Relaxed point defects in Cs2Sr3Cl8 (C2/m)

Each is one defect in a periodic cell, named by the atoms that it adds and removes. Nearby atoms may have rearranged, and its site needn't be the most stable one. Unless it was free, the lattice is the bulk crystal's, which may come from another functional.

One interstitial Co atom (Cl40CoCs10Sr15, net moment 1 μB), relaxed in r2SCAN+rVV10 with the lattice free:
66
Lattice="-0.7183 8.5159 -0.2628 -12.242 21.9524 6.5515 8.5437 -1.3477 21.4531" pbc="T T T"
Co -0.775 3.331 1.338
Cl -0.152 8.32 2.755
Cl 0.228 4.316 3.029
Sr -2.059 6.115 3.182
Cl -4.23 12.175 3.234
Sr -1.953 10.458 3.647
Cl -3.826 8.273 4.16
Cs -7.472 21.106 5.256
Cl -9.986 23.626 5.605
Cl -10.74 19.797 5.89
Cl -1.405 6.08 6.023
Cl -0.987 10.004 6.26
Sr -3.818 16.727 6.717
Sr -12.199 22.175 6.659
Cl -5.384 19.064 7.297
Cl -5.997 15.145 7.605
Cs -8.576 17.745 7.803
Cs 0.37 4.271 8.383
Cl -3.322 16.831 9.58
Cl -7.437 20.739 10.047
Sr -5.093 19.093 10.182
Sr -5.219 14.663 10.299
Cl -2.888 13.011 10.373
Cl 1.622 7.471 10.464
Sr 3.891 1.363 10.631
Cl -6.987 16.917 10.958
Cl 2.081 3.579 11.296
Cs -10.541 29.729 12.214
Cs -1.598 16.297 12.543
Cl -4.262 18.645 12.872
Cl -4.779 14.719 13.149
Cl 4.732 5.307 13.335
Cl 4.264 1.398 13.493
Sr -7.078 25.504 13.586
Sr 1.87 12.125 13.906
Cl -8.695 27.734 14.314
Cl -9.192 23.838 14.503
Cl 0.11 14.257 14.617
Cl -0.204 10.403 14.836
Cs -2.923 12.684 15.255
Cl -6.503 25.543 16.472
Cl 2.456 12.262 16.734
Sr -8.296 27.752 17.191
Cl 2.931 8.249 17.38
Cl -6.045 21.638 17.356
Sr 0.698 10.001 17.518
Sr 0.626 14.441 17.46
Cl -1.634 16.174 17.479
Cl -1.126 12.183 18.26
Cs -4.823 24.889 19.559
Cs 5.081 3.606 19.767
Cl 1.522 14.15 20.149
Cl 1.44 10.246 20.296
Cl 6.059 9.599 20.866
Sr -0.401 12.264 21.11
Cl -2.811 22.932 21.59
Cl -3.212 19.031 21.709
Cs -5.944 21.386 22.118
Cl 5.601 5.856 22.164
Cs 3.074 8.219 22.501
Cl -0.589 20.729 23.733
Cl -4.73 24.65 24.099
Sr -2.437 18.506 24.421
Sr -2.463 22.917 24.467
Cl -0.142 16.797 24.677
Cl -4.255 20.642 25.155
